Relaxed surfaces of ZnCu2SiTe4 (I-42m)

Miller indices refer to the conventional cell with roughly a = 6.0 Å, c = 11.8 Å. A slab's termination, or an adsorbate's site, needn't be the most stable one. Unless it was free, the lattice is the bulk crystal's, which may come from another functional.

A (001) slab (6 Cu, 3 Si, 12 Te and 3 Zn atoms), relaxed in r2SCAN:
24
Lattice="5.9786 0 0 0 5.9786 0 0 0 32.1102" pbc="T T F"
Cu 0 2.989 8.313
Te 1.765 1.393 8.529
Te 4.214 4.586 8.529
Zn 0 0 10.048
Si 2.989 2.989 10.122
Te 4.461 1.554 11.652
Te 1.518 4.425 11.652
Cu 2.989 0 13.056
Cu 0 2.989 13.106
Te 1.452 1.44 14.514
Te 4.526 4.539 14.514
Si 0 0 16.055
Zn 2.989 2.989 16.055
Te 4.526 1.44 17.596
Te 1.452 4.539 17.596
Cu 0 2.989 19.004
Cu 2.989 0 19.054
Te 1.518 1.554 20.459
Te 4.461 4.425 20.459
Si 2.989 2.989 21.988
Zn 0 0 22.062
Te 4.214 1.393 23.582
Te 1.765 4.586 23.582
Cu 0 2.989 23.798

A (001) slab (6 Cu, 3 Si, 12 Te and 3 Zn atoms), relaxed in r2SCAN with the first 12 atoms held:
24
Lattice="5.9786 0 0 0 5.9786 0 0 0 30.6766" pbc="T T F"
Te 4.533 1.445 11.647
Te 1.445 4.533 11.647
Cu 2.989 0 13.08
Cu 0 2.989 13.08
Te 1.544 1.544 14.514
Te 4.435 4.435 14.514
Zn 0 0 16.055
Si 2.989 2.989 16.055
Te 4.435 1.544 17.597
Te 1.544 4.435 17.597
Cu 2.989 0 19.03
Cu 0 2.989 19.03
Cu 2.989 0 7.4
Cu 0 2.989 7.4
Te 1.564 1.564 8.446
Te 4.415 4.415 8.446
Si 0 0 10.034
Zn 2.989 2.989 10.201
Te 1.448 1.448 20.441
Te 4.531 4.531 20.441
Si 0 0 22.025
Zn 2.989 2.989 22.071
Te 4.56 1.418 23.53
Te 1.418 4.56 23.53

A (102) slab (10 Cu, 5 Si, 20 Te and 5 Zn atoms), relaxed in r2SCAN:
40
Lattice="5.9786 0 0 0 16.8697 0 0 0 22.8407" pbc="T T F"
Te 1.531 2.214 6.774
Te 1.397 10.53 7.029
Te 1.492 6.418 7.107
Te 1.627 14.749 7.168
Zn 0.399 0.17 7.729
Cu 0.445 4.223 7.752
Cu 0.351 12.674 7.799
Si 0.362 8.479 7.873
Cu 2.659 2.117 9.059
Cu 2.763 10.534 9.235
Te 4.273 0.069 9.346
Te 4.432 4.051 9.278
Te 4.319 12.596 9.262
Si 2.945 14.758 9.309
Zn 2.912 6.182 9.378
Te 4.382 8.502 9.391
Cu 5.871 0.027 11.339
Te 1.356 2.125 11.308
Si 5.828 4.197 11.42
Te 1.433 10.436 11.44
Zn 5.884 12.632 11.42
Te 1.433 14.828 11.401
Te 1.356 6.269 11.532
Cu 5.871 8.368 11.501
Te 4.382 16.762 13.45
Zn 2.912 2.212 13.462
Te 4.273 8.325 13.495
Si 2.945 10.506 13.532
Te 4.432 4.343 13.562
Te 4.319 12.669 13.578
Cu 2.763 14.73 13.606
Cu 2.659 6.277 13.782
Cu 0.351 12.59 15.042
Si 0.362 16.785 14.968
Cu 0.445 4.172 15.089
Zn 0.399 8.224 15.111
Te 1.492 1.976 15.734
Te 1.627 10.516 15.672
Te 1.397 14.734 15.811
Te 1.531 6.181 16.066

A (101) slab (12 Cu, 6 Si, 24 Te and 6 Zn atoms), relaxed in r2SCAN with the first 22 atoms held:
48
Lattice="7.299 0 0 -2.4019 10.9084 0 0 0 30.2869" pbc="T T F"
Te 1.257 4.297 11.785
Te 3.705 9.751 11.785
Zn 4.85 1.099 12.472
Zn 0 6.553 12.472
Te 2.329 0.539 13.16
Te 4.778 5.993 13.16
Cu 1.201 2.738 13.808
Cu 3.649 8.192 13.808
Te 6.107 2.227 14.544
Te 1.257 7.682 14.544
Si 4.85 4.376 15.143
Si 0 9.83 15.143
Te 2.41 3.887 15.743
Te 4.858 9.341 15.743
Cu 6.051 0.56 16.479
Cu 1.201 6.014 16.479
Te 6.107 5.396 17.127
Te 1.257 10.85 17.127
Zn 2.402 2.198 17.815
Zn 4.85 7.653 17.815
Te -0.119 1.638 18.502
Te 2.329 7.092 18.502
Te -0.101 4.775 7.685
Te 2.395 9.933 7.732
Cu 4.105 1.048 9.005
Te 1.475 1.348 9.025
Te 3.568 6.437 9.027
Cu -1.247 6.577 8.986
Zn 6.566 0.087 9.229
Si 0.104 3.439 9.689
Si 2.4 8.48 9.84
Te -0.08 8.244 10.439
Te 4.984 2.816 10.475
Cu -1.242 10.519 10.97
Cu 3.632 4.966 11.091
Cu 6.126 3.88 19.224
Cu 1.313 9.332 19.218
Te 3.673 3.311 19.815
Te -1.185 8.829 19.835
Si 2.287 5.395 20.459
Si 0.006 0.144 20.551
Te 2.457 10.551 21.175
Te -0.035 4.901 21.266
Cu 5.653 6.851 21.296
Cu 3.011 1.527 21.401
Zn 3.713 8.401 21.651
Te 3.564 6.061 22.586
Te 1.028 0.82 22.664

A (103) slab (8 Cu, 4 Si, 16 Te and 4 Zn atoms), relaxed in r2SCAN with the first 12 atoms held:
32
Lattice="5.9786 0 0 -2.9893 10.7623 0 0 0 27.1404" pbc="T T F"
Zn 2.989 0.799 11.262
Te 4.533 2.937 11.693
Cu 2.989 4.934 12.088
Te -1.544 7.013 12.429
Si 2.989 9.07 12.914
Te 1.445 0.364 13.4
Cu 0 2.443 13.741
Te 1.544 4.44 14.136
Zn 0 6.579 14.567
Te 1.544 8.718 14.998
Cu 0 10.715 15.393
Te 4.435 2.032 15.734
Te 4.878 3.775 7.443
Te -1.281 7.949 7.945
Cu 3.131 2.233 8.031
Zn 3.518 5.799 8.543
Te 1.344 1.087 9.166
Cu -2.632 9.479 9.286
Si 0.078 3.279 9.647
Te 1.429 5.401 10.12
Cu -0.252 7.435 10.232
Te 1.453 9.348 10.874
Si 2.971 4.067 16.237
Te -1.601 6.168 16.675
Cu 2.856 8.191 17.166
Te -1.495 10.194 17.415
Zn 0.051 1.737 17.877
Cu 0.387 5.829 18.117
Te 1.711 3.714 18.398
Si 0.503 9.941 18.881
Te 1.472 7.737 19.302
Te 4.545 1.054 19.971
